Relaxed structures: Pmmn Ag3Sn(001) on I41/a NbO2(100)

3 cells of Ag3Sn(001) on 1 of NbO2(100), with [010] along [001]; the film is strained by −0.6% and −4.2% in the plane and +3.3% along its normal. The learned potential PET-MAD placed the film on the substrate, for up to three pairs of terminations. DFT then relaxed up to 6 Å on each side of the interface, with the rest of the substrate held and the rest of the film rigid, and the same atoms of each slab alone.

The strained slab of Pmmn Ag3Sn(001) alone (54 Ag and 18 Sn atoms), relaxed in r2SCAN+rVV10:
72
Lattice="5.9858 0 0 0 13.6852 0 0 0 28" pbc="T T F"
Sn 2.245 2.97 6.761
Sn 2.246 7.532 6.764
Sn 2.244 12.094 6.763
Ag 5.239 2.97 7.07
Ag 5.239 7.531 7.071
Ag 5.239 12.094 7.07
Ag 0.793 0.69 7.785
Ag 3.696 0.689 7.779
Ag 0.794 5.251 7.783
Ag 3.697 5.251 7.782
Ag 0.793 9.813 7.783
Ag 3.697 9.813 7.781
Ag 0.777 2.97 9.508
Ag 3.717 2.969 9.505
Ag 0.778 7.531 9.508
Ag 3.718 7.532 9.506
Ag 0.777 12.093 9.508
Ag 3.717 12.094 9.504
Ag 2.248 0.689 10.383
Sn 5.24 0.689 10.44
Ag 2.249 5.25 10.383
Sn 5.241 5.25 10.439
Ag 2.248 9.813 10.382
Sn 5.24 9.812 10.439
Sn 2.257 2.969 12.202
Sn 2.257 7.531 12.202
Sn 2.257 12.092 12.202
Ag 5.249 2.969 12.266
Ag 5.249 7.531 12.266
Ag 5.249 12.092 12.266
Ag 0.761 0.687 13.148
Ag 3.75 0.69 13.149
Ag 0.761 5.248 13.148
Ag 3.75 5.252 13.149
Ag 0.761 9.81 13.148
Ag 3.75 9.813 13.149
Ag 0.758 2.97 14.858
Ag 3.756 2.967 14.856
Ag 0.758 7.532 14.858
Ag 3.756 7.529 14.856
Ag 0.758 12.094 14.858
Ag 3.756 12.09 14.856
Ag 2.256 0.688 15.739
Ag 2.256 5.249 15.739
Ag 2.256 9.811 15.739
Sn 5.249 0.686 15.806
Sn 5.249 5.248 15.806
Sn 5.249 9.81 15.806
Sn 2.253 2.969 17.514
Sn 2.253 7.531 17.514
Sn 2.253 12.092 17.514
Ag 5.247 2.968 17.609
Ag 5.247 7.529 17.609
Ag 5.247 12.091 17.609
Ag 0.736 0.689 18.46
Ag 3.768 0.688 18.456
Ag 3.768 5.25 18.456
Ag 0.736 5.25 18.46
Ag 0.736 9.812 18.46
Ag 3.768 9.812 18.456
Ag 0.727 2.97 20.211
Ag 3.785 2.972 20.204
Ag 0.727 7.532 20.211
Ag 3.785 7.533 20.204
Ag 0.727 12.094 20.211
Ag 3.785 12.095 20.204
Ag 2.256 0.689 20.92
Ag 2.256 5.251 20.92
Ag 2.256 9.812 20.92
Sn 5.244 0.693 21.155
Sn 5.244 5.255 21.155
Sn 5.244 9.817 21.155

The interface (54 Ag, 64 Nb, 128 O and 18 Sn atoms), relaxed in r2SCAN+rVV10:
264
Lattice="5.9858 0 0 0 13.6852 0 0 0 56" pbc="T T F"
O 2.247 1.688 6.686
O 5.225 1.68 6.661
O 2.239 8.528 6.687
O 5.245 8.522 6.66
O 3.689 6.521 7.73
O 0.797 13.363 7.726
Nb 0.73 1.835 7.818
O 3.688 3.659 7.776
O 0.794 6.401 7.825
Nb 3.754 8.677 7.821
O 0.803 10.501 7.774
O 3.689 13.244 7.829
Nb 3.747 1.511 7.873
O 0.775 3.794 7.87
Nb 0.737 8.352 7.87
O 3.709 10.637 7.867
Nb 5.046 5.095 8.181
Nb 5.429 11.939 8.172
Nb 2.394 5.099 8.35
Nb 2.096 11.942 8.353
O 2.241 1.684 9.289
O 5.243 1.673 9.275
O 2.243 8.525 9.289
O 5.228 8.515 9.274
O 5.508 5.253 9.966
O 4.971 12.094 9.961
O 2.179 5.16 10.164
O 2.309 12 10.167
Nb 2.046 1.789 11.325
O 3.749 3.117 11.312
Nb 2.44 8.63 11.324
O 0.732 9.96 11.311
O 0.789 0.217 11.351
O 3.704 0.452 11.382
O 0.727 3.298 11.378
Nb 3.945 5.079 11.376
O 3.696 7.058 11.354
O 0.78 7.298 11.386
O 3.75 10.142 11.377
Nb 0.543 11.921 11.376
Nb 5.366 1.757 11.547
Nb 5.105 8.603 11.548
Nb 0.636 5.369 11.577
Nb 3.858 12.209 11.572
O 2.236 5.128 12.811
O 2.253 11.971 12.811
O 5.288 5.133 12.968
O 5.187 11.976 12.968
O 2.295 1.71 13.317
O 2.194 8.552 13.317
O 5.229 1.714 13.474
O 5.246 8.557 13.474
Nb 2.424 5.131 14.721
Nb 2.066 11.974 14.721
Nb 3.587 1.562 14.847
O 0.74 3.753 14.849
O 0.733 6.486 14.846
Nb 0.902 8.405 14.847
O 3.749 10.595 14.849
O 3.756 13.328 14.846
Nb 0.927 1.842 14.852
O 3.792 3.596 14.854
O 3.807 6.674 14.858
Nb 3.562 8.685 14.852
O 0.698 10.439 14.854
O 0.683 13.516 14.858
Nb 5.084 5.126 15.001
Nb 5.391 11.969 15.001
O 5.222 1.717 16.207
O 5.253 8.56 16.207
O 2.31 1.705 16.395
O 2.179 8.548 16.395
O 2.179 5.137 16.733
O 2.31 11.98 16.733
O 5.253 5.126 16.92
O 5.222 11.968 16.92
Nb 5.391 1.716 18.126
Nb 5.084 8.559 18.126
O 0.683 0.169 18.269
O 3.756 0.357 18.281
O 3.749 3.09 18.278
O 0.698 3.247 18.273
Nb 3.562 5.001 18.275
Nb 0.902 5.28 18.28
O 3.807 7.011 18.269
O 0.733 7.2 18.281
O 0.74 9.933 18.278
O 3.792 10.089 18.273
Nb 0.927 11.843 18.275
Nb 3.587 12.123 18.28
Nb 2.066 1.711 18.406
Nb 2.424 8.554 18.406
O 5.246 5.128 19.654
O 5.229 11.971 19.654
O 2.194 5.133 19.81
O 2.295 11.976 19.81
O 5.187 1.71 20.16
O 5.288 8.552 20.16
O 2.253 1.714 20.316
O 2.236 8.557 20.316
Nb 5.059 5.131 21.564
Nb 5.416 11.974 21.564
Nb 3.895 1.562 21.69
Nb 0.569 1.842 21.695
O 3.69 3.596 21.697
O 0.756 3.753 21.692
O 0.763 6.486 21.689
O 3.676 6.674 21.701
Nb 0.595 8.405 21.69
Nb 3.92 8.685 21.695
O 0.799 10.439 21.697
O 3.733 10.595 21.692
O 3.726 13.328 21.689
O 0.814 13.516 21.701
Nb 2.398 5.126 21.844
Nb 2.091 11.969 21.844
O 2.26 1.717 23.049
O 2.229 8.56 23.049
O 5.172 1.705 23.237
O 5.303 8.548 23.237
O 5.303 5.137 23.575
O 5.172 11.98 23.575
O 2.229 5.126 23.763
O 2.26 11.968 23.763
Nb 2.091 1.716 24.968
Nb 2.398 8.559 24.968
O 0.814 0.169 25.111
O 3.726 0.357 25.123
O 3.733 3.09 25.12
O 0.799 3.247 25.116
Nb 3.92 5.001 25.118
Nb 0.595 5.28 25.122
O 3.676 7.011 25.111
O 0.763 7.2 25.123
O 0.756 9.933 25.12
O 3.69 10.089 25.116
Nb 0.569 11.843 25.118
Nb 3.895 12.123 25.122
Nb 5.416 1.711 25.248
Nb 5.059 8.554 25.248
O 2.236 5.128 26.496
O 2.253 11.971 26.496
O 5.288 5.133 26.653
O 5.187 11.976 26.653
O 2.295 1.71 27.002
O 2.194 8.552 27.002
O 5.229 1.714 27.159
O 5.246 8.557 27.159
Nb 2.353 5.144 28.405
Nb 0.924 1.826 28.52
O 3.782 6.666 28.539
Nb 0.911 8.438 28.518
Nb 3.549 8.698 28.501
O 3.775 10.579 28.527
Nb 2.079 11.964 28.502
O 0.704 13.563 28.535
Nb 3.576 1.554 28.555
O 3.747 3.619 28.588
O 0.728 3.802 28.593
Nb 5.046 5.13 28.608
O 0.71 6.471 28.589
O 0.675 10.372 28.558
O 3.764 13.346 28.571
Nb 5.442 11.972 28.651
O 5.248 1.755 29.895
O 5.19 8.522 29.891
O 2.232 1.741 30.098
O 2.229 8.504 30.088
O 2.38 5.205 30.572
O 5.228 5.203 30.607
O 2.478 11.915 30.552
O 5.042 11.905 30.609
Nb 0.79 11.848 31.574
Nb 5.113 8.551 31.723
O 0.654 0.145 31.766
Nb 5.297 1.729 31.799
O 0.643 3.3 31.857
Nb 0.919 5.268 31.887
O 0.73 9.89 31.903
O 0.7 7.231 32.035
Nb 2.441 8.558 32.029
O 3.667 0.403 32.119
Nb 1.906 1.721 32.089
O 3.636 3.065 32.106
Nb 3.875 4.973 32.093
O 3.763 7.084 32.195
O 3.777 10.001 32.216
Nb 3.748 12.166 32.169
O 2.157 11.965 33.123
O 2.282 5.135 33.21
O 5.372 5.178 33.239
O 5.354 11.913 33.184
Sn 5.821 1.747 34.852
Ag 1.198 8.61 34.852
Ag 2.719 1.757 35.131
Sn 5.64 10.952 35.133
Ag 2.622 6.283 35.334
Sn 5.615 6.319 35.309
Ag 2.607 10.963 35.259
Ag 4.091 8.636 35.355
Ag 1.137 3.989 36.065
Ag 4.235 3.971 36.079
Ag 1.132 13.21 36.064
Ag 4.232 13.22 36.061
Ag 1.128 1.746 37.742
Ag 4.187 1.742 37.74
Ag 4.113 10.83 37.672
Ag 1.131 10.851 37.733
Ag 1.139 6.327 37.795
Ag 4.105 6.339 37.77
Ag 5.606 8.598 38.494
Sn 2.655 4.001 38.634
Sn 2.607 8.606 38.588
Sn 2.656 13.155 38.626
Ag 5.641 4.032 38.681
Ag 5.634 13.127 38.674
Sn 5.614 1.741 40.41
Sn 5.614 6.303 40.41
Sn 5.614 10.864 40.41
Ag 2.62 1.741 40.474
Ag 2.62 6.303 40.474
Ag 2.62 10.864 40.474
Ag 1.12 4.024 41.357
Ag 4.117 4.02 41.356
Ag 1.12 8.585 41.357
Ag 4.117 8.582 41.356
Ag 1.12 13.147 41.357
Ag 4.117 13.144 41.356
Ag 1.127 1.739 43.065
Ag 4.114 1.742 43.066
Ag 1.127 6.301 43.065
Ag 4.114 6.304 43.066
Ag 1.127 10.862 43.065
Ag 4.114 10.866 43.066
Ag 5.612 4.021 43.947
Ag 5.612 8.583 43.947
Ag 5.612 13.145 43.947
Sn 2.62 4.02 44.014
Sn 2.62 8.582 44.014
Sn 2.62 13.143 44.014
Sn 5.609 1.741 45.722
Sn 5.609 6.303 45.722
Sn 5.609 10.864 45.722
Ag 2.618 1.739 45.818
Ag 2.618 6.301 45.818
Ag 2.618 10.863 45.818
Ag 1.138 4.022 46.665
Ag 4.092 4.022 46.669
Ag 1.138 8.583 46.665
Ag 4.092 8.584 46.669
Ag 1.138 13.145 46.665
Ag 4.092 13.146 46.669
Ag 1.155 1.744 48.413
Ag 4.083 1.742 48.419
Ag 1.155 6.305 48.413
Ag 4.083 6.304 48.419
Ag 1.155 10.867 48.413
Ag 4.083 10.866 48.419
Ag 5.613 4.023 49.128
Ag 5.613 8.584 49.128
Ag 5.613 13.146 49.128
Sn 2.615 4.027 49.363
Sn 2.615 8.589 49.363
Sn 2.615 13.15 49.363
